Relaxed surfaces of RhPdCuSn (F-43m)

Miller indices refer to the conventional cell with roughly a = 6.2 Å. A slab's termination, or an adsorbate's site, needn't be the most stable one. Unless it was free, the lattice is the bulk crystal's, which may come from another functional.

A (110) slab (4 Cu, 4 Pd, 4 Rh and 4 Sn atoms), relaxed in RPBE:
16
Lattice="4.4716 0 0 0 6.3239 0 0 0 21.0475" pbc="T T F"
Sn 0 6.276 7.018
Cu 0 3.185 7.169
Pd 2.236 1.548 7.265
Rh 2.236 4.769 7.338
Cu 2.236 0.004 9.449
Rh 0 1.582 9.352
Pd 0 4.766 9.397
Sn 2.236 3.166 9.451
Sn 0 0.004 11.596
Cu 0 3.166 11.598
Pd 2.236 1.604 11.65
Rh 2.236 4.744 11.696
Rh 0 1.607 13.71
Pd 0 4.71 13.783
Cu 2.236 0.023 13.879
Sn 2.236 3.115 14.029

A (110) slab with C added as an adsorbate (1 C, 8 Cu, 8 Pd, 8 Rh and 8 Sn atoms), relaxed in RPBE with the first 16 atoms held:
33
Lattice="4.4716 6.3239 0 -4.4716 6.3239 0 0 0 21.0475" pbc="T T F"
Sn 0 6.276 5.768
Sn 0 12.6 5.768
Cu 0 3.185 5.919
Cu 0 9.509 5.919
Pd -2.236 7.872 6.015
Pd 2.236 7.872 6.015
Rh -2.236 4.769 6.088
Rh 2.236 4.769 6.088
Rh 0 1.582 8.102
Pd 0 4.766 8.147
Rh 0 7.905 8.102
Pd 0 11.09 8.147
Sn -2.236 3.166 8.201
Sn 2.236 3.166 8.201
Cu -2.236 6.328 8.199
Cu 2.236 6.328 8.199
Sn -0.004 0.019 10.342
Sn -0.005 6.316 10.326
Cu -0.004 9.56 10.329
Cu -0.004 3.133 10.358
Rh -2.217 4.735 10.442
Rh 2.208 4.735 10.443
Pd -2.194 7.928 10.433
Pd 2.184 7.927 10.433
Rh -0.007 1.554 12.466
Rh -0.006 8.12 12.531
Pd -0.007 11.139 12.531
Pd -0.007 4.531 12.673
Cu -2.079 6.335 12.719
Cu 2.065 6.334 12.719
Sn 2.212 3.13 12.821
Sn 2.247 9.454 12.821
C -0.006 6.415 13.162

A (110) slab with C added as an adsorbate (1 C, 8 Cu, 8 Pd, 8 Rh and 8 Sn atoms), relaxed in RPBE with the first 16 atoms held:
33
Lattice="4.4716 6.3239 0 -4.4716 6.3239 0 0 0 21.0475" pbc="T T F"
Sn 0 6.276 5.768
Sn 0 12.6 5.768
Cu 0 3.185 5.919
Cu 0 9.509 5.919
Pd -2.236 7.872 6.015
Pd 2.236 7.872 6.015
Rh -2.236 4.769 6.088
Rh 2.236 4.769 6.088
Rh 0 1.582 8.102
Pd 0 4.766 8.147
Rh 0 7.905 8.102
Pd 0 11.09 8.147
Sn -2.236 3.166 8.201
Sn 2.236 3.166 8.201
Cu -2.236 6.328 8.199
Cu 2.236 6.328 8.199
Cu -0.018 3.149 10.324
Cu 0.018 9.473 10.324
Rh 2.236 4.69 10.412
Sn 0.005 6.325 10.374
Sn 4.466 6.325 10.374
Pd -2.236 7.92 10.41
Pd 2.236 7.938 10.376
Rh -2.236 4.759 10.473
Rh -0.356 1.707 12.505
Pd 0.036 4.631 12.488
Rh 0.356 8.031 12.505
Pd -0.036 10.955 12.488
Cu -2.236 6.491 12.619
Cu 2.236 6.017 12.782
C 2.236 7.92 12.823
Sn -2.236 9.362 12.786
Sn -2.236 3.844 13.604
